Relaxed surfaces of Lu2Pd2Pb (P4/mbm)

Miller indices refer to the conventional cell with roughly a = 7.8 Å, c = 3.5 Å. A slab's termination, or an adsorbate's site, needn't be the most stable one. Unless it was free, the lattice is the bulk crystal's, which may come from another functional.

A (201) slab (12 Lu, 6 Pb and 12 Pd atoms), relaxed in RPBE:
30
Lattice="7.9335 0 0 0 10.7129 0 0 0 21.9181" pbc="T T F"
Pd 5.064 4.305 7.842
Pd 6.837 9.662 7.842
Lu 5.266 1.337 8.022
Lu 6.635 6.694 8.022
Pb 0.02 3.497 8.125
Pb 3.947 8.853 8.125
Lu 1.356 0.326 8.828
Pd 2.888 2.794 8.83
Lu 2.611 5.683 8.828
Pd 1.079 8.151 8.83
Pd 6.965 1.398 10.197
Pd 4.936 6.755 10.197
Lu 5.281 3.806 10.592
Lu 6.619 9.162 10.592
Pb 3.967 0.691 10.959
Pb 0 6.047 10.959
Lu 1.315 2.932 11.326
Lu 2.652 8.289 11.326
Pd 2.998 5.34 11.721
Pd 0.969 10.696 11.721
Lu 6.578 1.055 13.09
Pd 6.855 3.943 13.088
Lu 5.323 6.411 13.09
Pd 5.045 9.3 13.088
Pb 3.987 3.241 13.793
Pb 7.913 8.597 13.793
Lu 2.668 0.044 13.896
Lu 1.299 5.4 13.896
Pd 1.097 2.432 14.076
Pd 2.87 7.789 14.076

A (201) slab with C added as an adsorbate (1 C, 12 Lu, 6 Pb and 12 Pd atoms), relaxed in RPBE with the first 16 atoms held:
31
Lattice="7.9335 0 0 0 10.7129 0 0 0 21.9181" pbc="T T F"
Pd 5.064 4.305 6.592
Pd 6.837 9.662 6.592
Lu 5.266 1.337 6.772
Lu 6.635 6.694 6.772
Pb 0.02 3.497 6.875
Pb 3.947 8.853 6.875
Lu 1.356 0.326 7.578
Pd 2.888 2.794 7.58
Lu 2.611 5.683 7.578
Pd 1.079 8.151 7.58
Pd 6.965 1.398 8.947
Pd 4.936 6.755 8.947
Lu 5.281 3.806 9.342
Lu 6.619 9.162 9.342
Pb 3.967 0.691 9.709
Pb 0 6.047 9.709
Lu 1.311 2.891 10.099
Lu 2.683 8.306 10.094
Pd 2.963 5.269 10.36
Pd 0.955 10.648 10.467
Lu 6.573 1.094 11.827
Pd 5.064 9.346 11.828
Pd 6.865 4.003 11.886
Lu 5.171 6.435 11.886
C 7.416 6.182 12.135
Pb 4.041 3.219 12.5
Lu 2.698 0.131 12.625
Lu 1.498 5.43 12.727
Pb 7.857 8.576 12.688
Pd 1.091 2.418 12.833
Pd 2.814 7.996 12.895

A (201) slab with C added as an adsorbate (1 C, 12 Lu, 6 Pb and 12 Pd atoms), relaxed in RPBE with the first 16 atoms held:
31
Lattice="7.9335 0 0 0 10.7129 0 0 0 21.9181" pbc="T T F"
Pd 5.064 4.305 6.592
Pd 6.837 9.662 6.592
Lu 5.266 1.337 6.772
Lu 6.635 6.694 6.772
Pb 0.02 3.497 6.875
Pb 3.947 8.853 6.875
Lu 1.356 0.326 7.578
Pd 2.888 2.794 7.58
Lu 2.611 5.683 7.578
Pd 1.079 8.151 7.58
Pd 6.965 1.398 8.947
Pd 4.936 6.755 8.947
Lu 5.281 3.806 9.342
Lu 6.619 9.162 9.342
Pb 3.967 0.691 9.709
Pb 0 6.047 9.709
Lu 1.302 2.934 10.073
Lu 2.651 8.316 10.057
Pd 2.984 5.342 10.448
Pd 0.962 10.668 10.489
Pd 6.858 3.987 11.835
Lu 5.287 6.364 11.845
Pd 5.102 9.188 11.81
Lu 6.507 1.038 11.9
Pb 3.961 3.251 12.59
C 0.623 0.333 12.686
Lu 1.328 5.372 12.666
Lu 2.846 0.022 12.789
Pd 1.113 2.446 12.803
Pd 2.863 7.762 12.8
Pb 7.912 8.738 12.803

A (201) slab with CH3 added as an adsorbate (1 C, 3 H, 12 Lu, 6 Pb and 12 Pd atoms), relaxed in RPBE with the first 16 atoms held:
34
Lattice="7.9335 0 0 0 10.7129 0 0 0 21.9181" pbc="T T F"
Pd 5.064 4.305 6.592
Pd 6.837 9.662 6.592
Lu 5.266 1.337 6.772
Lu 6.635 6.694 6.772
Pb 0.02 3.497 6.875
Pb 3.947 8.853 6.875
Lu 1.356 0.326 7.578
Pd 2.888 2.794 7.58
Lu 2.611 5.683 7.578
Pd 1.079 8.151 7.58
Pd 6.965 1.398 8.947
Pd 4.936 6.755 8.947
Lu 5.281 3.806 9.342
Lu 6.619 9.162 9.342
Pb 3.967 0.691 9.709
Pb 0 6.047 9.709
Lu 1.302 2.937 10.068
Lu 2.631 8.259 10.121
Pd 0.969 10.69 10.448
Pd 3.013 5.31 10.469
Lu 6.586 1.035 11.837
Pd 6.831 3.932 11.842
Pd 4.984 9.271 11.779
Lu 5.32 6.414 11.867
Pb 3.975 3.141 12.475
Pb 7.847 8.611 12.493
Lu 2.63 10.674 12.647
Lu 1.326 5.444 12.71
Pd 1.09 2.424 12.794
Pd 3.009 7.697 13.003
C 2.321 6.343 14.743
H 2.65 5.285 14.863
H 1.256 6.4 15.066
H 2.879 6.899 15.508

A (201) slab with CH3 added as an adsorbate (1 C, 3 H, 12 Lu, 6 Pb and 12 Pd atoms), relaxed in RPBE with the first 16 atoms held:
34
Lattice="7.9335 0 0 0 10.7129 0 0 0 21.9181" pbc="T T F"
Pd 5.064 4.305 6.592
Pd 6.837 9.662 6.592
Lu 5.266 1.337 6.772
Lu 6.635 6.694 6.772
Pb 0.02 3.497 6.875
Pb 3.947 8.853 6.875
Lu 1.356 0.326 7.578
Pd 2.888 2.794 7.58
Lu 2.611 5.683 7.578
Pd 1.079 8.151 7.58
Pd 6.965 1.398 8.947
Pd 4.936 6.755 8.947
Lu 5.281 3.806 9.342
Lu 6.619 9.162 9.342
Pb 3.967 0.691 9.709
Pb 0 6.047 9.709
Lu 1.288 2.899 10.085
Lu 2.629 8.32 10.055
Pd 2.957 5.345 10.433
Pd 0.948 0.007 10.571
Pd 5.082 9.126 11.729
Pd 6.827 3.863 11.829
Lu 5.313 6.329 11.819
Lu 6.416 0.995 12.002
Pb 3.897 3.335 12.421
Pb 0.027 8.547 12.512
Lu 1.255 5.326 12.636
Lu 2.945 0.077 12.721
Pd 1.066 2.31 12.789
Pd 2.836 7.729 12.762
C 4.937 0.469 14.166
H 5.892 0.933 14.493
H 4.951 10.171 14.614
H 4.198 1.073 14.741
